Relaxed structures from a DFT study of acetylacetone (enol) adsorbed on bare hexagonal La2O3(0001)

They can include metastable forms and reference structures, such as a clean host or a free molecule. Learned potentials proposed many of the starting structures, and made any amorphous part.

A slab (C5H8La36O56), relaxed in r2SCAN+rVV10 with the first 45 atoms held:
105
Lattice="11.7859 0 0 -5.893 10.2069 0 0 0 31" pbc="T T F"
O 1.963 1.134 5
O 5.891 1.134 5
O 9.82 1.134 5
O -0.001 4.536 5
O 3.927 4.536 5
O 7.856 4.536 5
O -1.966 7.938 5
O 1.963 7.938 5
O 5.891 7.938 5
La -0.001 2.267 5.603
La 3.928 2.267 5.603
La 7.856 2.267 5.603
La -1.965 5.67 5.603
La 1.963 5.67 5.603
La 5.892 5.67 5.603
La -3.93 9.072 5.603
La -0.001 9.072 5.603
La 3.928 9.072 5.603
O 3.926 0 7.106
O 7.855 0 7.106
O 11.784 0 7.106
O 1.962 3.402 7.106
O 5.891 3.402 7.106
O 9.819 3.402 7.106
O -0.002 6.805 7.106
O 3.926 6.805 7.106
O 7.855 6.805 7.106
La 1.96 1.131 8.585
La 5.888 1.131 8.585
La 9.817 1.131 8.585
La -0.005 4.533 8.585
La 3.924 4.533 8.585
La 7.853 4.533 8.585
La -1.969 7.936 8.585
La 1.96 7.936 8.585
La 5.888 7.936 8.585
O -0.004 2.265 9.241
O 3.924 2.265 9.241
O 7.853 2.265 9.241
O -1.968 5.668 9.241
O 1.96 5.668 9.241
O 5.889 5.668 9.241
O -3.933 9.07 9.241
O -0.004 9.07 9.241
O 3.924 9.07 9.241
O 1.994 1.129 11.005
O 5.869 1.152 10.971
O -0.016 4.548 11.008
O 3.916 4.493 10.99
O 7.874 4.529 11.016
O 9.805 1.101 11.076
O -1.969 7.933 11.057
O 1.969 7.947 11.095
O 5.877 7.966 11.101
La 0.016 2.262 11.68
La 3.938 2.26 11.678
La 7.819 2.264 11.666
La 1.98 5.639 11.665
La 5.876 5.65 11.708
La -1.979 5.661 11.665
La -3.928 9.093 11.712
La -0.012 9.124 11.672
La 3.921 9.064 11.757
O 3.983 0.032 13.128
O 7.663 0.148 13.108
O 5.924 3.438 13.129
O 3.884 6.521 13.12
O 0.153 0.225 13.197
O 1.821 3.397 13.241
O 0.02 6.739 13.248
O 7.876 6.701 13.187
O -1.855 3.355 13.256
La 9.726 1.154 14.568
La -1.924 7.89 14.647
La 1.875 7.863 14.596
O 3.861 9.034 14.59
La 2.035 1.107 14.671
La 5.9 1.125 14.669
La 0.001 4.593 14.677
La 3.929 4.576 14.7
La 7.847 4.559 14.692
La 5.941 7.941 14.8
O -3.823 9.036 15.125
O 3.955 2.293 15.196
O 7.844 2.28 15.277
O -1.955 5.656 15.329
O 5.901 5.668 15.339
O 0.01 9.052 15.286
O 1.944 5.68 15.373
O -0.072 2.279 15.653
C -0.036 1.781 16.997
O 5.601 9.058 16.993
H 0.83 0.017 17.11
O 1.144 0.971 17.1
C 10.515 0.969 17.322
H 3.233 8.154 17.27
C 4.591 9.804 17.35
H 9.664 1.516 17.713
H 1.041 3.51 17.67
H -0.732 3.634 17.848
C 3.372 9.074 17.846
H 2.468 9.684 17.812
C 0.129 2.965 17.934
H 3.535 8.759 18.881
H 0.21 2.632 18.968

A slab (C5H8La36O56), relaxed in r2SCAN+rVV10 with the first 45 atoms held:
105
Lattice="11.7859 0 0 -5.893 10.2069 0 0 0 31" pbc="T T F"
O 1.963 1.134 5
O 5.891 1.134 5
O 9.82 1.134 5
O -0.001 4.536 5
O 3.927 4.536 5
O 7.856 4.536 5
O -1.966 7.938 5
O 1.963 7.938 5
O 5.891 7.938 5
La -0.001 2.267 5.603
La 3.928 2.267 5.603
La 7.856 2.267 5.603
La -1.965 5.67 5.603
La 1.963 5.67 5.603
La 5.892 5.67 5.603
La -3.93 9.072 5.603
La -0.001 9.072 5.603
La 3.928 9.072 5.603
O 3.926 0 7.106
O 7.855 0 7.106
O 11.784 0 7.106
O 1.962 3.402 7.106
O 5.891 3.402 7.106
O 9.819 3.402 7.106
O -0.002 6.805 7.106
O 3.926 6.805 7.106
O 7.855 6.805 7.106
La 1.96 1.131 8.585
La 5.888 1.131 8.585
La 9.817 1.131 8.585
La -0.005 4.533 8.585
La 3.924 4.533 8.585
La 7.853 4.533 8.585
La -1.969 7.936 8.585
La 1.96 7.936 8.585
La 5.888 7.936 8.585
O -0.004 2.265 9.241
O 3.924 2.265 9.241
O 7.853 2.265 9.241
O -1.968 5.668 9.241
O 1.96 5.668 9.241
O 5.889 5.668 9.241
O -3.933 9.07 9.241
O -0.004 9.07 9.241
O 3.924 9.07 9.241
O 9.855 1.144 10.99
O 1.944 1.161 11.006
O -0.013 4.506 10.972
O 7.846 4.553 11.016
O 5.882 7.918 11.009
O 5.868 1.106 11.1
O 3.926 4.535 11.057
O -1.936 7.941 11.076
O 1.945 7.938 11.095
La -0.007 2.28 11.678
La 3.902 2.258 11.713
La 7.873 2.263 11.709
La -1.951 5.639 11.666
La 1.917 5.634 11.672
La 5.899 5.662 11.665
La -3.941 9.089 11.68
La 3.938 9.102 11.665
La 0.002 9.071 11.756
O 8.112 0.101 13.119
O 1.898 3.433 13.129
O 9.765 3.409 13.13
O -0.041 6.565 13.11
O 3.651 0.018 13.197
O 5.962 3.469 13.186
O 3.965 6.853 13.248
O 5.958 10.086 13.24
O -3.952 6.92 13.255
La 3.939 4.595 14.647
La -1.943 7.846 14.569
La 2.063 7.898 14.597
O 0.058 9.032 14.601
La 9.776 1.115 14.7
La 1.941 1.209 14.669
La -0.006 4.546 14.669
La 7.832 4.515 14.692
La 5.832 7.91 14.675
La 5.854 1.172 14.804
O 3.896 2.377 15.124
O -0.046 2.277 15.197
O 7.844 2.274 15.34
O -1.979 5.652 15.277
O 1.967 5.688 15.286
O 5.891 5.685 15.327
O 3.921 9.05 15.372
O -3.914 9.006 15.646
O 5.046 0.321 16.995
C -3.51 9.283 16.994
O 2.493 0.503 17.102
H 3.475 0.708 17.114
C -2.19 8.621 17.324
H 1.123 8.939 17.287
C -0.987 9.28 17.353
H -2.239 7.61 17.716
H 6.236 9.349 17.657
H 0.182 7.503 17.805
H 7.013 7.75 17.829
C 0.254 8.59 17.853
C -4.624 8.83 17.922
H 0.434 8.878 18.892
H -4.383 9.059 18.96

A slab (C5H8La36O56), relaxed in r2SCAN+rVV10 with the first 45 atoms held:
105
Lattice="11.7859 0 0 -5.893 10.2069 0 0 0 31" pbc="T T F"
O 1.963 1.134 5
O 5.891 1.134 5
O 9.82 1.134 5
O -0.001 4.536 5
O 3.927 4.536 5
O 7.856 4.536 5
O -1.966 7.938 5
O 1.963 7.938 5
O 5.891 7.938 5
La -0.001 2.267 5.603
La 3.928 2.267 5.603
La 7.856 2.267 5.603
La -1.965 5.67 5.603
La 1.963 5.67 5.603
La 5.892 5.67 5.603
La -3.93 9.072 5.603
La -0.001 9.072 5.603
La 3.928 9.072 5.603
O 3.926 0 7.106
O 7.855 0 7.106
O 11.784 0 7.106
O 1.962 3.402 7.106
O 5.891 3.402 7.106
O 9.819 3.402 7.106
O -0.002 6.805 7.106
O 3.926 6.805 7.106
O 7.855 6.805 7.106
La 1.96 1.131 8.585
La 5.888 1.131 8.585
La 9.817 1.131 8.585
La -0.005 4.533 8.585
La 3.924 4.533 8.585
La 7.853 4.533 8.585
La -1.969 7.936 8.585
La 1.96 7.936 8.585
La 5.888 7.936 8.585
O -0.004 2.265 9.241
O 3.924 2.265 9.241
O 7.853 2.265 9.241
O -1.968 5.668 9.241
O 1.96 5.668 9.241
O 5.889 5.668 9.241
O -3.933 9.07 9.241
O -0.004 9.07 9.241
O 3.924 9.07 9.241
O 1.958 1.135 11.029
O 5.888 1.129 11.036
O 9.818 1.14 11.017
O -0.006 4.526 10.998
O 3.926 4.531 11.04
O 7.853 4.529 11.012
O -1.965 7.942 11.036
O 1.952 7.938 11.043
O 5.892 7.934 11.038
La -0.005 2.273 11.681
La 3.924 2.257 11.701
La 7.852 2.267 11.69
La -1.963 5.659 11.675
La 1.942 5.655 11.673
La 5.901 5.657 11.673
La -3.927 9.08 11.685
La -0.011 9.078 11.699
La 3.923 9.085 11.669
O 3.894 0.005 13.142
O -0.018 6.724 13.146
O 7.908 0.01 13.158
O 11.751 0.003 13.168
O -1.959 3.426 13.162
O 1.918 3.425 13.154
O 5.922 3.422 13.162
O 3.92 6.815 13.195
O 7.869 6.767 13.168
La 3.923 4.563 14.648
La -1.987 7.911 14.64
La 1.991 7.921 14.625
La 5.867 7.929 14.635
La 1.945 1.139 14.681
La 5.901 1.149 14.727
La 9.821 1.123 14.658
La -0.008 4.54 14.675
La 7.855 4.541 14.671
O 0.006 9.025 15.148
O 3.913 2.309 15.197
O -3.954 9.047 15.233
O -0.011 2.263 15.282
O 7.873 2.273 15.268
O -1.971 5.676 15.324
O 1.961 5.679 15.299
O 5.888 5.678 15.291
O 3.925 9.067 15.327
H 3.784 1.11 17.236
O 5.359 0.757 17.321
O 2.833 0.81 17.418
H -5.091 9.561 17.63
H 1.557 9.565 17.592
C -0.559 9.786 17.764
H 0.675 8.032 17.893
C -2.998 9.778 17.88
C -1.797 9.127 18.03
C 0.724 9.099 18.115
H -4.278 8.127 18.311
C -4.304 9.214 18.298
H -1.795 8.122 18.432
H 0.892 9.205 19.192
H -4.536 9.572 19.306

A slab (C5H8La36O56), relaxed in r2SCAN+rVV10 with the first 45 atoms held:
105
Lattice="11.7859 0 0 -5.893 10.2069 0 0 0 31" pbc="T T F"
O 1.963 1.134 5
O 5.891 1.134 5
O 9.82 1.134 5
O -0.001 4.536 5
O 3.927 4.536 5
O 7.856 4.536 5
O -1.966 7.938 5
O 1.963 7.938 5
O 5.891 7.938 5
La -0.001 2.267 5.603
La 3.928 2.267 5.603
La 7.856 2.267 5.603
La -1.965 5.67 5.603
La 1.963 5.67 5.603
La 5.892 5.67 5.603
La -3.93 9.072 5.603
La -0.001 9.072 5.603
La 3.928 9.072 5.603
O 3.926 0 7.106
O 7.855 0 7.106
O 11.784 0 7.106
O 1.962 3.402 7.106
O 5.891 3.402 7.106
O 9.819 3.402 7.106
O -0.002 6.805 7.106
O 3.926 6.805 7.106
O 7.855 6.805 7.106
La 1.96 1.131 8.585
La 5.888 1.131 8.585
La 9.817 1.131 8.585
La -0.005 4.533 8.585
La 3.924 4.533 8.585
La 7.853 4.533 8.585
La -1.969 7.936 8.585
La 1.96 7.936 8.585
La 5.888 7.936 8.585
O -0.004 2.265 9.241
O 3.924 2.265 9.241
O 7.853 2.265 9.241
O -1.968 5.668 9.241
O 1.96 5.668 9.241
O 5.889 5.668 9.241
O -3.933 9.07 9.241
O -0.004 9.07 9.241
O 3.924 9.07 9.241
O 1.942 1.141 11.027
O 5.876 1.087 10.966
O 0.016 4.515 11.049
O 1.951 7.948 11.004
O -1.943 7.971 10.965
O 9.831 1.126 11.05
O 7.826 4.543 11.113
O 3.946 4.558 11.069
O 5.873 7.915 11.098
La 7.806 2.234 11.659
La 0.002 2.262 11.659
La 3.941 2.264 11.704
La -1.952 5.723 11.678
La 1.968 5.689 11.704
La -3.909 9.056 11.68
La -0.005 9.06 11.67
La 3.899 9.058 11.69
La 5.878 5.664 11.779
O 5.875 3.03 13.139
O -0.041 6.801 13.128
O -3.648 6.966 13.105
O 0.048 0.014 13.228
O 7.797 0.04 13.162
O 3.856 0.069 13.229
O 9.805 3.416 13.22
O 3.724 6.905 13.188
O 2.056 3.378 13.29
O 5.974 5.611 14.437
La 1.876 1.067 14.638
La 9.828 1.18 14.648
La 7.976 4.465 14.576
La 5.976 1.097 14.65
La -0.014 4.535 14.672
La -2.01 7.929 14.709
La 1.953 7.959 14.696
La 5.827 7.976 14.687
La 3.854 4.678 14.855
O 3.891 9.183 15.233
O 0 2.27 15.31
O 7.88 2.272 15.346
O -1.97 5.653 15.336
O 1.854 5.717 15.279
O -0.015 9.059 15.264
O -4.006 9.051 15.367
O 3.933 2.147 15.607
H 3.813 2.461 16.519
O 4.588 6.623 16.538
O 3.553 4.124 17.287
H 4.357 9.038 17.563
C 4.269 6.927 17.734
C 4.742 8.264 18.234
H 5.834 8.303 18.173
C 3.227 4.753 18.335
C 3.536 6.098 18.59
H 1.565 3.58 18.942
H 4.439 8.465 19.259
C 2.488 3.963 19.382
H 3.274 6.494 19.561
H 3.088 3.097 19.669
H 2.249 4.548 20.268

A slab (C5H8La36O56), relaxed in r2SCAN+rVV10 with the first 45 atoms held:
105
Lattice="11.7859 0 0 -5.893 10.2069 0 0 0 31" pbc="T T F"
O 1.963 1.134 5
O 5.891 1.134 5
O 9.82 1.134 5
O -0.001 4.536 5
O 3.927 4.536 5
O 7.856 4.536 5
O -1.966 7.938 5
O 1.963 7.938 5
O 5.891 7.938 5
La -0.001 2.267 5.603
La 3.928 2.267 5.603
La 7.856 2.267 5.603
La -1.965 5.67 5.603
La 1.963 5.67 5.603
La 5.892 5.67 5.603
La -3.93 9.072 5.603
La -0.001 9.072 5.603
La 3.928 9.072 5.603
O 3.926 0 7.106
O 7.855 0 7.106
O 11.784 0 7.106
O 1.962 3.402 7.106
O 5.891 3.402 7.106
O 9.819 3.402 7.106
O -0.002 6.805 7.106
O 3.926 6.805 7.106
O 7.855 6.805 7.106
La 1.96 1.131 8.585
La 5.888 1.131 8.585
La 9.817 1.131 8.585
La -0.005 4.533 8.585
La 3.924 4.533 8.585
La 7.853 4.533 8.585
La -1.969 7.936 8.585
La 1.96 7.936 8.585
La 5.888 7.936 8.585
O -0.004 2.265 9.241
O 3.924 2.265 9.241
O 7.853 2.265 9.241
O -1.968 5.668 9.241
O 1.96 5.668 9.241
O 5.889 5.668 9.241
O -3.933 9.07 9.241
O -0.004 9.07 9.241
O 3.924 9.07 9.241
O 1.96 1.094 10.975
O 9.804 1.13 11.008
O -1.988 7.943 10.992
O 5.927 7.973 10.959
O 5.904 1.13 11.076
O 3.884 4.543 11.095
O 7.868 4.503 11.067
O 0.014 4.562 11.086
O 1.942 7.924 11.101
La 3.881 2.243 11.668
La 0.009 2.254 11.702
La 7.884 2.253 11.657
La -1.972 5.695 11.712
La 5.89 5.722 11.688
La -0.05 9.049 11.692
La -3.926 9.063 11.688
La 3.964 9.054 11.672
La 1.954 5.679 11.753
O 7.781 6.777 13.149
O 4.24 7.009 13.105
O -0.025 0.077 13.248
O 3.863 0.053 13.166
O 1.91 3.045 13.223
O -1.837 3.264 13.242
O 5.804 3.45 13.239
O -0.271 6.923 13.171
O 2.052 10.176 13.222
O 2.038 5.713 14.32
La 9.744 1.083 14.645
La 5.886 1.166 14.598
La 1.96 8.033 14.631
La 2.054 1.073 14.685
La 3.978 4.447 14.663
La 7.785 4.524 14.655
La 0.003 4.623 14.747
La 5.875 7.913 14.724
La -1.899 7.875 14.804
O -2.069 5.578 15.212
O 0.016 9.182 15.227
O 7.837 2.26 15.262
O -3.89 9.027 15.3
O 3.98 2.218 15.362
O 5.846 5.635 15.382
O 3.888 9.061 15.376
O -0.084 2.176 15.691
O 0.193 6.549 16.477
H 0.191 2.399 16.587
O 1.646 4.064 16.649
H 3.89 3.295 17.532
C 2.29 4.72 17.525
C 0.928 6.824 17.475
H 0.421 8.891 17.518
C 2.014 6.043 17.913
C 3.408 3.989 18.227
C 0.594 8.082 18.232
H 4.135 4.665 18.672
H 2.609 6.444 18.722
H -0.35 7.918 18.761
H 2.974 3.378 19.024
H 1.358 8.355 18.957

A slab (C5H8La36O56), relaxed in r2SCAN+rVV10 with the first 45 atoms held:
105
Lattice="11.7859 0 0 -5.893 10.2069 0 0 0 31" pbc="T T F"
O 1.963 1.134 5
O 5.891 1.134 5
O 9.82 1.134 5
O -0.001 4.536 5
O 3.927 4.536 5
O 7.856 4.536 5
O -1.966 7.938 5
O 1.963 7.938 5
O 5.891 7.938 5
La -0.001 2.267 5.603
La 3.928 2.267 5.603
La 7.856 2.267 5.603
La -1.965 5.67 5.603
La 1.963 5.67 5.603
La 5.892 5.67 5.603
La -3.93 9.072 5.603
La -0.001 9.072 5.603
La 3.928 9.072 5.603
O 3.926 0 7.106
O 7.855 0 7.106
O 11.784 0 7.106
O 1.962 3.402 7.106
O 5.891 3.402 7.106
O 9.819 3.402 7.106
O -0.002 6.805 7.106
O 3.926 6.805 7.106
O 7.855 6.805 7.106
La 1.96 1.131 8.585
La 5.888 1.131 8.585
La 9.817 1.131 8.585
La -0.005 4.533 8.585
La 3.924 4.533 8.585
La 7.853 4.533 8.585
La -1.969 7.936 8.585
La 1.96 7.936 8.585
La 5.888 7.936 8.585
O -0.004 2.265 9.241
O 3.924 2.265 9.241
O 7.853 2.265 9.241
O -1.968 5.668 9.241
O 1.96 5.668 9.241
O 5.889 5.668 9.241
O -3.933 9.07 9.241
O -0.004 9.07 9.241
O 3.924 9.07 9.241
O 9.799 1.142 10.995
O 5.932 1.164 10.962
O 3.904 4.537 11.017
O 7.846 4.499 10.971
O 1.943 1.117 11.108
O 0.006 4.533 11.075
O -2.004 7.946 11.1
O 1.973 7.91 11.055
O 5.911 7.957 11.074
La -0.05 2.246 11.688
La 3.968 2.248 11.672
La 7.86 2.266 11.687
La -2.017 5.644 11.672
La 1.981 5.666 11.658
La 5.897 5.658 11.703
La 0.002 9.119 11.692
La 3.927 9.09 11.706
La -3.941 9.074 11.754
O 4.258 0.206 13.109
O 11.528 0.097 13.173
O 2.033 3.372 13.221
O 5.842 3.471 13.24
O 9.739 3.458 13.157
O 7.788 6.433 13.218
O 4.033 6.721 13.245
O -0.073 6.857 13.235
O 1.938 10.173 13.171
O -3.832 9.095 14.306
La 1.928 1.22 14.61
La 3.836 4.473 14.633
La -0.002 4.563 14.598
La 5.859 1.119 14.732
La 7.938 4.503 14.702
La -1.883 7.86 14.668
La 1.938 7.937 14.675
La 9.845 1.085 14.761
La 5.91 8.034 14.773
O -0.017 2.36 15.201
O 7.872 2.245 15.292
O 1.946 5.664 15.263
O 3.865 9.013 15.294
O 3.858 2.25 15.385
O -1.898 5.623 15.352
O -0.019 9.045 15.379
O 5.764 5.557 15.673
O -5.42 9.899 16.514
H 6.07 5.791 16.557
O 7.542 7.287 16.639
C -4.599 10.115 17.455
H 2.17 1.859 17.626
H -2.064 6.334 17.615
C -3.582 7.829 17.582
H 0.411 1.832 17.807
C 1.326 1.298 18.05
C -3.68 9.175 17.96
C -2.635 6.931 18.333
H -3.045 9.505 18.772
H -3.225 6.226 18.927
H -1.971 7.479 18.998
H 1.487 1.264 19.128
